Relaxed structures: I4/mmm Bi2O2Se(112) on P42/n Ag4SiO4(111)

2 cells of Bi2O2Se(112) on 1 of Ag4SiO4(111), with [3-1-1] along [01-1]; the film is strained by +4.7% and −4.8% in the plane and +0.4% along its normal. The learned potential PET-MAD placed the film on the substrate, for up to three pairs of terminations. DFT then relaxed up to 6 Å on each side of the interface, with the rest of the substrate held and the rest of the film rigid, and the same atoms of each slab alone.

The strained slab of I4/mmm Bi2O2Se(112) alone (36 Bi, 36 O and 18 Se atoms), relaxed in r2SCAN+rVV10:
90
Lattice="8.7504 0 0 -2.4989 8.386 0 0 0 33.6" pbc="T T F"
Bi -0.093 1.175 6.489
Bi 3.033 5.368 6.489
Se 2.716 2.34 6.824
Se 5.842 6.533 6.823
O 6.505 1.184 6.883
O -0.718 3.234 6.883
O 0.88 5.376 6.882
O 2.408 7.427 6.883
Bi 5.916 3.216 7.407
Bi 0.291 7.409 7.405
Bi 0.42 4.053 8.56
Bi 3.546 8.246 8.561
Se 0.262 0.907 9.22
O 5.377 2 9.232
O 6.928 4.079 9.232
Se 3.388 5.1 9.22
O -0.247 6.194 9.232
O 1.302 8.271 9.232
Bi 3.191 1.984 9.817
Bi 6.317 6.177 9.817
Bi 6.569 2.733 11.113
Bi 0.944 6.925 11.114
O 2.852 0.603 11.762
O 4.416 2.707 11.76
Se 0.822 3.747 11.767
O 5.977 4.796 11.762
O -1.208 6.9 11.76
Se 3.948 7.94 11.767
Bi 0.648 0.613 12.458
Bi 3.774 4.806 12.458
Bi 4.106 1.312 13.572
Bi -1.518 5.505 13.572
O 1.908 1.315 14.274
Se 7.064 2.355 14.282
O 3.469 3.404 14.277
O 5.034 5.508 14.274
Se 1.44 6.548 14.282
O -2.155 7.597 14.277
Bi 1.266 3.414 14.972
Bi 4.392 7.607 14.972
Bi 4.724 4.113 16.087
Bi -0.9 8.306 16.087
Se 4.556 0.963 16.796
O 0.961 2.012 16.791
O 2.526 4.116 16.788
Se -1.068 5.156 16.796
O 4.087 6.205 16.791
O 5.652 8.309 16.788
Bi 7.509 2.022 17.486
Bi 1.884 6.215 17.486
Bi 2.216 2.721 18.601
Bi 5.342 6.914 18.601
O 7.204 0.62 19.306
O 0.018 2.724 19.303
Se 5.174 3.764 19.311
O 1.579 4.813 19.306
O 3.144 6.917 19.303
Se -0.45 7.957 19.311
Bi 5.001 0.63 20.001
Bi -0.624 4.823 20.001
Bi -0.292 1.329 21.116
Bi 2.834 5.522 21.116
O 6.26 1.332 21.817
Se 2.666 2.372 21.825
O -0.929 3.421 21.82
O 0.636 5.525 21.817
Se 5.792 6.565 21.825
O 2.197 7.614 21.82
Bi 5.618 3.431 22.515
Bi -0.006 7.624 22.515
Bi 0.284 4.154 23.714
Bi 3.41 8.347 23.714
O 6.858 4.131 24.349
O 1.234 8.324 24.349
Se 0.129 1.003 24.353
O 5.309 2.05 24.35
Se 3.255 5.196 24.353
O -0.316 6.243 24.35
Bi 3.053 2.088 25.047
Bi 6.179 6.282 25.047
Bi 6.335 2.909 26.184
Bi 0.711 7.102 26.184
O 2.629 0.741 26.718
O 4.226 2.89 26.712
Se 0.802 3.765 26.743
O 5.755 4.934 26.718
O -1.399 7.082 26.712
Se 3.928 7.958 26.743
Bi 0.463 0.765 27.085
Bi 3.588 4.957 27.085
